Relaxed structures from a DFT study of the aqueous cleavage of the Si-Br bond of SiH(SiH3)2-Br (a cluster model of silicon after a halogen's etch) by acid hydrolysis with H3O⁺; 3 further explicit waters

They can include metastable forms and fragments. Learned potentials proposed many of the starting structures.

The reactants' complex (1 Br, 16 H, 4 O and 3 Si atoms, charge +1, singlet), relaxed in B3LYP-D4 in a continuum of water:
24
pbc="F F F"
Si -1.654 3.076 0.35
Si -0.443 1.345 1.379
Si 1.668 0.906 0.455
Br 0.077 2.088 3.513
O -0.366 -2.192 -0.798
O -1.389 0.178 -1.116
O 1.852 -2.296 -2.09
O 0.173 -2.572 1.69
H -3.088 2.703 0.241
H -1.536 4.32 1.152
H -1.112 3.33 -1.01
H -1.252 0.136 1.65
H 2.494 2.131 0.601
H 1.58 0.548 -0.983
H 2.315 -0.206 1.199
H -0.78 -1.273 -0.934
H -0.151 -2.314 0.197
H 0.513 -2.227 -1.325
H -2.357 0.14 -1.189
H -1.089 0.584 -1.946
H 2.196 -1.401 -2.252
H 1.76 -2.695 -2.971
H -0.454 -2.099 2.262
H 1.043 -2.209 1.924

The products' complex (1 Br, 16 H, 4 O and 3 Si atoms, charge +1, singlet), relaxed in B3LYP-D4 in a continuum of water:
24
pbc="F F F"
Si -1.144 0.596 1.65
Si -1.781 0.453 -0.611
Si -3.275 -1.325 -0.997
Br 0.613 -2.693 -1.385
O 2.167 -1.574 1.057
O 2.694 0.931 0.801
O 1.628 1.742 -1.434
O -0.406 0.298 -1.596
H -2.336 0.896 2.487
H -0.555 -0.692 2.103
H -0.133 1.67 1.848
H -2.391 1.738 -1.039
H -3.269 -1.712 -2.432
H -4.643 -0.87 -0.627
H -2.931 -2.507 -0.169
H 1.633 -1.918 0.249
H 1.61 -1.687 1.852
H 2.366 -0.569 0.95
H 3.656 1.08 0.84
H 2.321 1.427 1.552
H 1.393 2.687 -1.386
H 2.07 1.481 -0.556
H -0.032 -0.626 -1.638
H 0.744 1.175 -1.521

An intermediate (1 Br, 16 H, 4 O and 3 Si atoms, charge +1, singlet), relaxed in B3LYP-D4 in a continuum of water:
24
pbc="F F F"
Si 1.968 -2.422 1.006
Si 1.784 -0.48 -0.285
Si 0.357 -0.434 -2.142
Br 3.582 -1.55 -1.888
O 0.558 0.395 0.981
O -1.928 -0.654 1.166
O -0.403 2.792 0.167
O -2.681 1.62 0.251
H 3.352 -2.563 1.526
H 1.035 -2.399 2.168
H 1.639 -3.604 0.172
H 2.718 0.643 -0.078
H -0.979 0.132 -1.8
H 0.942 0.396 -3.227
H 0.154 -1.816 -2.646
H -0.311 -0.063 1.138
H 0.318 1.331 0.745
H -2.076 -1.416 0.58
H -2.296 -0.903 2.03
H -3.062 1.528 -0.642
H -0.099 3.056 -0.718
H -0.323 3.584 0.726
H -2.45 0.68 0.599
H -1.799 2.145 0.172
